Relaxed crystal structures

Bi2W2O9 (Pbcn), relaxed in HSE06:
{"group": "Pbcn", "cell": {"a": 23.915, "b": 5.447, "c": 5.497}, "sites": [["Bi", "8d", 0.1968, 0.2251, 0.1196], ["W", "8d", 0.076, 0.2527, 0.6693], ["O", "4c", 0, 0.6925, 0.25], ["O", "8d", 0.0653, 0.0315, 0.4417], ["O", "8d", 0.0873, 0.4813, 0.9872], ["O", "8d", 0.1504, 0.1799, 0.7328], ["O", "8d", 0.249, 0.0176, 0.4094]]}

Y2W3O12 (C2/c), relaxed in HSE06:
{"group": "C2/c", "cell": {"a": 7.623, "b": 11.369, "c": 11.295, "beta": 109.36}, "sites": [["Y", "8f", 0.3351, 0.3775, 0.408], ["W", "4e", 0, 0.1318, 0.25], ["W", "8f", 0.1455, 0.3929, 0.0509], ["O", "8f", 0.1653, 0.0418, 0.2183], ["O", "8f", 0.1299, 0.2085, 0.392], ["O", "8f", 0.2219, 0.3231, 0.2004], ["O", "8f", 0.3653, 0.45, 0.0405], ["O", "8f", 0.0647, 0.4619, 0.4256], ["O", "8f", 0.4473, 0.2174, 0.0585]]}

Ce2W3O12 (C2/c), relaxed in HSE06:
{"group": "C2/c", "cell": {"a": 7.888, "b": 11.815, "c": 11.684, "beta": 109.96}, "sites": [["Ce", "8f", 0.3355, 0.3776, 0.4055], ["W", "4e", 0, 0.1328, 0.25], ["W", "8f", 0.1423, 0.3969, 0.0456], ["O", "8f", 0.1571, 0.0467, 0.2166], ["O", "8f", 0.1262, 0.2096, 0.3856], ["O", "8f", 0.2193, 0.3327, 0.1918], ["O", "8f", 0.3578, 0.4479, 0.0372], ["O", "8f", 0.0633, 0.4619, 0.4301], ["O", "8f", 0.4455, 0.2121, 0.0572]]}

Bi2W3O12 (C2/c), relaxed in HSE06:
{"group": "C2/c", "cell": {"a": 7.798, "b": 11.823, "c": 11.48, "beta": 108.92}, "sites": [["Bi", "8f", 0.3357, 0.3855, 0.4052], ["W", "4e", 0, 0.1258, 0.25], ["W", "8f", 0.1434, 0.3965, 0.0464], ["O", "8f", 0.1658, 0.0399, 0.2187], ["O", "8f", 0.1183, 0.2044, 0.3843], ["O", "8f", 0.2204, 0.3304, 0.1921], ["O", "8f", 0.3629, 0.4515, 0.0363], ["O", "8f", 0.0674, 0.4604, 0.4307], ["O", "8f", 0.4392, 0.2101, 0.059]]}

La2W3O12 (P-421m), relaxed in HSE06:
{"group": "P-42_1m", "cell": {"a": 7.707, "c": 11.018}, "sites": [["La", "4e", 0.1926, 0.6926, 0.7376], ["W", "4e", 0.2099, 0.7099, 0.3559], ["W", "2a", 0, 0, 0], ["O", "4e", 0.1993, 0.6993, 0.5153], ["O", "4e", 0.3687, 0.8687, 0.3106], ["O", "8f", 0.2276, 1.0058, 0.7009], ["O", "8f", 0.0485, 0.8199, 0.9067]]}

La2W3O12 (Pbcn), relaxed in HSE06:
{"group": "Pbcn", "cell": {"a": 14.783, "b": 10.494, "c": 10.532}, "sites": [["La", "8d", 0.1165, 0.2502, 0.0276], ["W", "4c", 0, 0.5256, 0.25], ["W", "8d", 0.141, 0.1142, 0.3907], ["O", "8d", 0.0391, 0.1816, 0.4469], ["O", "8d", 0.0641, 0.3771, 0.8535], ["O", "8d", 0.0738, 0.4277, 0.1609], ["O", "8d", 0.1391, 0.0523, 0.9174], ["O", "8d", 0.1506, 0.1453, 0.2262], ["O", "8d", 0.2338, 0.1826, 0.4726]]}
